Relaxed surfaces of HfSi (Pnma)

Miller indices refer to the conventional cell with roughly a = 6.9 Å, b = 3.8 Å, c = 5.2 Å. A slab's termination, or an adsorbate's site, needn't be the most stable one. Unless it was free, the lattice is the bulk crystal's, which may come from another functional.

A (210) slab (12 Hf and 12 Si atoms), relaxed in RPBE:
24
Lattice="5.2796 0 0 0 10.3204 0 0 0 20.9771" pbc="T T F"
Si 4.518 4.641 7.387
Si 3.401 9.801 7.387
Hf 3.293 2.143 7.792
Hf 4.627 7.303 7.792
Si 0.709 2.808 8.084
Si 1.931 7.968 8.084
Hf 0.678 0.076 8.243
Hf 1.962 5.236 8.243
Si 4.586 1.835 10.062
Si 3.334 6.996 10.062
Hf 4.633 4.555 10.241
Hf 3.287 9.715 10.241
Hf 1.993 2.456 10.737
Hf 0.647 7.616 10.737
Si 0.694 0.016 10.915
Si 1.946 5.176 10.915
Hf 4.601 1.775 12.734
Hf 3.318 6.936 12.734
Si 3.349 4.203 12.894
Si 4.571 9.363 12.894
Hf 0.653 4.869 13.185
Hf 1.987 10.029 13.185
Si 1.878 2.37 13.59
Si 0.762 7.531 13.59

A (210) slab with O added as an adsorbate (12 Hf, 1 O and 12 Si atoms), relaxed in RPBE with the first 12 atoms held:
25
Lattice="5.2796 0 0 0 10.3204 0 0 0 20.9771" pbc="T T F"
Si 4.518 4.641 6.137
Si 3.401 9.801 6.137
Hf 3.293 2.143 6.542
Hf 4.627 7.303 6.542
Si 0.709 2.808 6.834
Si 1.931 7.968 6.834
Hf 0.678 0.076 6.993
Hf 1.962 5.236 6.993
Si 4.586 1.835 8.812
Si 3.334 6.996 8.812
Hf 4.633 4.555 8.991
Hf 3.287 9.715 8.991
Hf 1.981 2.453 9.485
Hf 0.641 7.617 9.474
Si 0.697 0.011 9.665
Si 1.949 5.174 9.656
Hf 4.603 1.772 11.479
Si 3.307 4.141 11.546
Hf 3.401 6.885 11.533
Si 4.575 9.388 11.595
Hf 2.009 10.065 11.942
Hf 0.632 4.887 11.956
Si 0.932 7.625 12.314
Si 1.85 2.374 12.358
O 5.01 6.536 13.01
